Relaxed structures: Li2RaSiS4

In Li2RaSiS4, every Li atom was replaced by Na or Ag. Each began in the structure of Li2RaSiS4, and the atoms and the lattice relaxed within its symmetry.

Li2RaSiS4 (I-42m), relaxed in PBEsol+SOC (VASP):
{"group": "I-42m", "cell": {"a": 6.604, "c": 8.129}, "sites": [["Li", "4d", 0, 0.5, 0.25], ["Ra", "2a", 0, 0, 0], ["S", "8i", 0.1859, 0.1859, 0.3467], ["Si", "2b", 0, 0, 0.5]]}

Li2RaSiS4 (I-42m), relaxed in r2SCAN+D3(BJ) (our DFT code):
{"group": "I-42m", "cell": {"a": 6.621, "c": 8.213}, "sites": [["Li", "4d", 0, 0.5, 0.25], ["Ra", "2a", 0, 0, 0], ["S", "8i", 0.1848, 0.1848, 0.3486], ["Si", "2b", 0, 0, 0.5]]}

Li2RaSiS4 (I-42m), relaxed in OFR2 (VASP):
{"group": "I-42m", "cell": {"a": 6.61, "c": 8.129}, "sites": [["Li", "4d", 0, 0.5, 0.25], ["Ra", "2a", 0, 0, 0], ["S", "8i", 0.1858, 0.1858, 0.347], ["Si", "2b", 0, 0, 0.5]]}

Na2RaSiS4 (I-42m), relaxed in r2SCAN+D3(BJ) (our DFT code):
{"group": "I-42m", "cell": {"a": 7.034, "c": 8.052}, "sites": [["Na", "4d", 0, 0.5, 0.25], ["Ra", "2a", 0, 0, 0], ["S", "8i", 0.1782, 0.1782, 0.3525], ["Si", "2b", 0, 0, 0.5]]}

Na2RaSiS4 (I-42m), relaxed in OFR2 (VASP):
{"group": "I-42m", "cell": {"a": 7.027, "c": 7.963}, "sites": [["Na", "4d", 0, 0.5, 0.25], ["Ra", "2a", 0, 0, 0], ["S", "8i", 0.1789, 0.1789, 0.3508], ["Si", "2b", 0, 0, 0.5]]}

Ag2RaSiS4 (I-42m), relaxed in PBEsol (our DFT code):
{"group": "I-42m", "cell": {"a": 6.667, "c": 8.221}, "sites": [["Ag", "4d", 0, 0.5, 0.25], ["Ra", "2a", 0, 0, 0], ["S", "8i", 0.185, 0.185, 0.3505], ["Si", "2b", 0, 0, 0.5]]}

Ag2RaSiS4 (I-42m), relaxed in PBEsol+SOC (VASP):
{"group": "I-42m", "cell": {"a": 6.664, "c": 8.211}, "sites": [["Ag", "4d", 0, 0.5, 0.25], ["Ra", "2a", 0, 0, 0], ["S", "8i", 0.1851, 0.1851, 0.3505], ["Si", "2b", 0, 0, 0.5]]}

Ag2RaSiS4 (I-42m), relaxed in r2SCAN+D3(BJ) (our DFT code):
{"group": "I-42m", "cell": {"a": 6.748, "c": 8.19}, "sites": [["Ag", "4d", 0, 0.5, 0.25], ["Ra", "2a", 0, 0, 0], ["S", "8i", 0.1832, 0.1832, 0.3524], ["Si", "2b", 0, 0, 0.5]]}

Ag2RaSiS4 (I-42m), relaxed in OFR2 (VASP):
{"group": "I-42m", "cell": {"a": 6.715, "c": 8.179}, "sites": [["Ag", "4d", 0, 0.5, 0.25], ["Ra", "2a", 0, 0, 0], ["S", "8i", 0.1843, 0.1843, 0.3511], ["Si", "2b", 0, 0, 0.5]]}
